Relaxed crystal structures

Na2AgAsI6 (R-3), relaxed in r2SCAN:
{"group": "R-3", "cell": {"a": 7.684, "c": 20.55}, "sites": [["Na", "6c", 0, 0, 0.318], ["Ag", "3b", 0, 0, 0.5], ["As", "3a", 0, 0, 0], ["I", "18f", 0.2903, 0.3196, 0.0831]]}

Ag3AsBr6 (R-3), relaxed in r2SCAN:
{"group": "R-3", "cell": {"a": 7.045, "c": 19.021}, "sites": [["Ag", "6c", 0, 0, 0.3209], ["Ag", "3b", 0, 0, 0.5], ["As", "3a", 0, 0, 0], ["Br", "18f", 0.3042, 0.3165, 0.0815]]}

Ag3AsBr6 (C2/m), relaxed in r2SCAN:
{"group": "C2/m", "cell": {"a": 7.017, "b": 12.045, "c": 6.839, "beta": 110.03}, "sites": [["As", "2a", 0, 0, 0], ["Ag", "2d", 0, 0.5, 0.5], ["Ag", "4h", 0, 0.1671, 0.5], ["Br", "4i", 0.7563, 0, 0.2251], ["Br", "8j", 0.2339, 0.1593, 0.2462]]}

NaLi5As2 (R-3m), relaxed in r2SCAN:
{"group": "R-3m", "cell": {"a": 4.416, "c": 21.772}, "sites": [["Na", "3a", 0, 0, 0], ["Li", "3b", 0, 0, 0.5], ["Li", "6c", 0, 0, 0.1275], ["Li", "6c", 0, 0, 0.3788], ["As", "6c", 0, 0, 0.2482]]}

AgAsS2 (C2/c), relaxed in r2SCAN:
{"group": "C2/c", "cell": {"a": 7.603, "b": 7.973, "c": 6.455, "beta": 122.47}, "sites": [["Ag", "4e", 0, 0.1169, 0.25], ["As", "4e", 0, 0.5931, 0.25], ["S", "8f", 0.2186, 0.4082, 0.2355]]}

NaAsSe2 (P2/c), relaxed in r2SCAN:
{"group": "P2/c", "cell": {"a": 8.106, "b": 4.2, "c": 6.868, "beta": 123.06}, "sites": [["Na", "2f", 0.5, 0.7672, 0.25], ["As", "2e", 0, 0.6631, 0.25], ["Se", "4g", 0.2235, 0.2964, 0.2264]]}

NaAgAs2S4 (C2), relaxed in r2SCAN:
{"group": "C2", "cell": {"a": 7.719, "b": 8.143, "c": 6.491, "beta": 122.74}, "sites": [["Na", "2a", 0, 0.135, 0], ["Ag", "2b", 0, 0.8812, 0.5], ["As", "2a", 0, 0.5826, 0], ["As", "2b", 0, 0.4071, 0.5], ["S", "4c", 0.2218, 0.4074, 0.9875], ["S", "4c", 0.7859, 0.5848, 0.5204]]}

AgAsS2 (Cc), relaxed in r2SCAN:
{"group": "Cc", "cell": {"a": 7.527, "b": 7.881, "c": 6.567, "beta": 118.67}, "sites": [["Ag", "4a", 0.025, 0.0889, 0.245], ["As", "4a", 0.053, 0.5831, 0.2804], ["S", "4a", 0.2702, 0.3827, 0.3032], ["S", "4a", 0.8483, 0.4112, 0.3685]]}

NaAgAs2S4 (P1), relaxed in r2SCAN:
{"group": "P1", "cell": {"a": 5.542, "b": 5.643, "c": 6.545, "alpha": 109.8, "beta": 111.48, "gamma": 93.61}, "sites": [["Na", "1a", 0.852, 0.112, 0.977], ["Ag", "1a", 0.0912, 0.8694, 0.454], ["As", "1a", 0.4177, 0.5706, -0.0364], ["As", "1a", 0.5935, 0.4138, 0.4699], ["S", "1a", 0.8303, 0.6165, -0.0121], ["S", "1a", 0.3776, 0.1994, 0.0336], ["S", "1a", 0.6156, 0.8119, 0.4802], ["S", "1a", 0.2104, 0.3609, 0.5285]]}

NaAsS2 (C2/c), relaxed in PBEsol:
{"group": "C2/c", "cell": {"a": 7.779, "b": 8.159, "c": 6.467, "beta": 121.83}, "sites": [["Na", "4e", 0, 0.1386, 0.25], ["As", "4e", 0, 0.5862, 0.25], ["S", "8f", 0.2158, 0.4122, 0.2245]]}

NaAsS2 (Fdd2), relaxed in PBEsol:
{"group": "Fdd2", "cell": {"a": 7.836, "b": 11.066, "c": 7.768}, "sites": [["As", "8a", 0, 0, 0], ["Na", "8a", 0, 0, 0.5263], ["S", "16b", 0.2202, 0.9848, 0.8088]]}
